Relaxed crystal structures

NiSe (P63/mmc), no spin, relaxed in r2SCAN:
{"group": "P6_3/mmc", "cell": {"a": 3.653, "c": 5.259}, "sites": [["Ni", "2a", 0, 0, 0], ["Se", "2c", "1/3", "2/3", 0.25]]}

ScNiGa (P63/mmc), relaxed in r2SCAN:
{"group": "P6_3/mmc", "cell": {"a": 4.202, "c": 6.092}, "sites": [["Sc", "2a", 0, 0, 0], ["Ga", "2c", "1/3", "2/3", 0.25], ["Ni", "2d", "1/3", "2/3", 0.75]]}

ZrNiGa (P63/mmc), relaxed in r2SCAN:
{"group": "P6_3/mmc", "cell": {"a": 4.168, "c": 6.326}, "sites": [["Zr", "2a", 0, 0, 0], ["Ga", "2c", "1/3", "2/3", 0.25], ["Ni", "2d", "1/3", "2/3", 0.75]]}

TiNiGe (P63/mmc), relaxed in r2SCAN:
{"group": "P6_3/mmc", "cell": {"a": 4.073, "c": 5.691}, "sites": [["Ti", "2a", 0, 0, 0], ["Ge", "2c", "1/3", "2/3", 0.25], ["Ni", "2d", "1/3", "2/3", 0.75]]}

ScNiGe (P63/mmc), relaxed in r2SCAN:
{"group": "P6_3/mmc", "cell": {"a": 4.109, "c": 6.338}, "sites": [["Sc", "2a", 0, 0, 0], ["Ge", "2c", "1/3", "2/3", 0.25], ["Ni", "2d", "1/3", "2/3", 0.75]]}

HfNiGa (P63/mmc), no spin, relaxed in r2SCAN:
{"group": "P6_3/mmc", "cell": {"a": 4.149, "c": 6.202}, "sites": [["Hf", "2a", 0, 0, 0], ["Ga", "2c", "1/3", "2/3", 0.25], ["Ni", "2d", "1/3", "2/3", 0.75]]}

Ni3Ge2Si (P63/mmc), relaxed in r2SCAN:
{"group": "P6_3/mmc", "cell": {"a": 3.561, "c": 14.58}, "sites": [["Ni", "2a", 0, 0, 0], ["Ni", "4e", 0, 0, 0.1692], ["Ge", "4f", "1/3", "2/3", 0.0854], ["Si", "2d", "1/3", "2/3", 0.75]]}

CoNi2Ge3 (P63/mmc), relaxed in r2SCAN:
{"group": "P6_3/mmc", "cell": {"a": 3.581, "c": 14.738}, "sites": [["Co", "2a", 0, 0, 0], ["Ni", "4e", 0, 0, 0.1669], ["Ge", "4f", "1/3", "2/3", 0.0807], ["Ge", "2d", "1/3", "2/3", 0.75]]}
